Relaxed crystal structures

Ti5N2 (C2/c), relaxed in PBEsol:
{"group": "C2/c", "cell": {"a": 13.147, "b": 4.949, "c": 5.693, "beta": 104.2}, "sites": [["Ti", "4e", 0, 0.0699, 0.25], ["Ti", "8f", 0.1009, 0.44, 0.9784], ["Ti", "8f", 0.2063, 0.066, 0.6342], ["N", "8f", 0.1485, 0.2422, 0.3023]]}

Ti4GaN2 (Cmcm), relaxed in r2SCAN:
{"group": "Cmcm", "cell": {"a": 3.016, "b": 5.158, "c": 22.756}, "sites": [["Ti", "8f", 0, 0.2836, 0.0531], ["Ti", "8f", 0, 0.6179, 0.1548], ["Ga", "4c", 0, 0.2822, 0.25], ["N", "8f", 0, 0.951, 0.1047]]}
